Relaxed surfaces of InTiS2 (R-3m)

Miller indices refer to the conventional cell with roughly a = 3.4 Å, c = 25.3 Å. A slab's termination, or an adsorbate's site, needn't be the most stable one. Unless it was free, the lattice is the bulk crystal's, which may come from another functional.

A (0001) slab (1 In, 2 S and 1 Ti atoms), relaxed in RPBE with the first atom held:
4
Lattice="3.4484 0 0 -1.7242 2.9864 0 0 0 20.5873" pbc="T T F"
In 0 0 6.337
S 0 0 9.11
Ti 1.724 0.995 10.588
S 0 1.991 11.98

A (0001) slab with H added as an adsorbate (1 H, 4 In, 8 S and 4 Ti atoms), relaxed in RPBE with the first 12 atoms held:
17
Lattice="6.8967 0 0 -3.4484 5.9727 0 0 0 20.5873" pbc="T T F"
S 0 1.991 6.107
S 3.448 1.991 6.107
S -1.724 4.977 6.107
S 1.724 4.977 6.107
Ti 1.724 0.995 7.499
Ti 5.173 0.995 7.499
Ti 0 3.982 7.499
Ti 3.448 3.982 7.499
S 0 0 8.978
S 3.448 0 8.978
S -1.724 2.986 8.978
S 1.724 2.986 8.978
In 3.453 0.003 11.741
In 1.81 3.036 11.719
In 5.094 3.037 11.719
In 3.453 5.879 11.719
H 0.001 1.991 11.92

A (0001) slab with H added as an adsorbate (1 H, 4 In, 8 S and 4 Ti atoms), relaxed in RPBE with the first 4 atoms held:
17
Lattice="6.8967 0 0 -3.4484 5.9727 0 0 0 20.5873" pbc="T T F"
In 0 0 6.337
In 3.448 0 6.337
In -1.724 2.986 6.337
In 1.724 2.986 6.337
S 3.448 0 9.08
S 0 0.013 9.15
S -1.713 2.98 9.15
S 1.713 2.98 9.15
Ti 1.815 0.943 10.592
Ti 5.081 0.943 10.592
Ti 3.448 3.982 10.585
Ti 0 4.087 10.592
S 0 1.991 11.952
S 3.448 1.997 12.017
S -1.73 4.974 12.017
S 1.73 4.974 12.017
H 0 1.991 13.311

A (0001) slab with O2H added as an adsorbate (1 H, 4 In, 2 O, 8 S and 4 Ti atoms), relaxed in RPBE with the first 12 atoms held:
19
Lattice="6.8967 0 0 -3.4484 5.9727 0 0 0 20.5873" pbc="T T F"
S 0 1.991 6.107
S 3.448 1.991 6.107
S -1.724 4.977 6.107
S 1.724 4.977 6.107
Ti 1.724 0.995 7.499
Ti 5.173 0.995 7.499
Ti 0 3.982 7.499
Ti 3.448 3.982 7.499
S 0 0 8.978
S 3.448 0 8.978
S -1.724 2.986 8.978
S 1.724 2.986 8.978
In -1.679 3.029 11.732
In 1.838 2.998 11.747
In 6.164 0.051 11.951
In -0.647 5.969 12.002
O 0.913 0.18 13.566
O -2.668 4.967 14.482
H -2.766 5.437 15.33

A (0001) slab with O2H added as an adsorbate (1 H, 4 In, 2 O, 8 S and 4 Ti atoms), relaxed in RPBE with the first 12 atoms held:
19
Lattice="6.8967 0 0 -3.4484 5.9727 0 0 0 20.5873" pbc="T T F"
S 0 1.991 6.107
S 3.448 1.991 6.107
S -1.724 4.977 6.107
S 1.724 4.977 6.107
Ti 1.724 0.995 7.499
Ti 5.173 0.995 7.499
Ti 0 3.982 7.499
Ti 3.448 3.982 7.499
S 0 0 8.978
S 3.448 0 8.978
S -1.724 2.986 8.978
S 1.724 2.986 8.978
In -1.705 2.966 11.734
In 1.8 2.993 11.742
In -0.789 5.951 11.946
In 6.187 0.015 12.008
O 0.841 5.834 13.575
O 4.173 1.074 14.457
H 4.077 0.628 15.319

A (0001) slab (4 In, 8 S and 4 Ti atoms), relaxed in RPBE with the first 12 atoms held:
16
Lattice="6.8967 0 0 -3.4484 5.9727 0 0 0 20.5873" pbc="T T F"
S 0 1.991 6.107
S 3.448 1.991 6.107
S -1.724 4.977 6.107
S 1.724 4.977 6.107
Ti 1.724 0.995 7.499
Ti 5.173 0.995 7.499
Ti 0 3.982 7.499
Ti 3.448 3.982 7.499
S 0 0 8.978
S 3.448 0 8.978
S -1.724 2.986 8.978
S 1.724 2.986 8.978
In -1.72 2.985 11.767
In 1.728 2.985 11.767
In -0.001 5.971 11.766
In 3.449 5.971 11.766
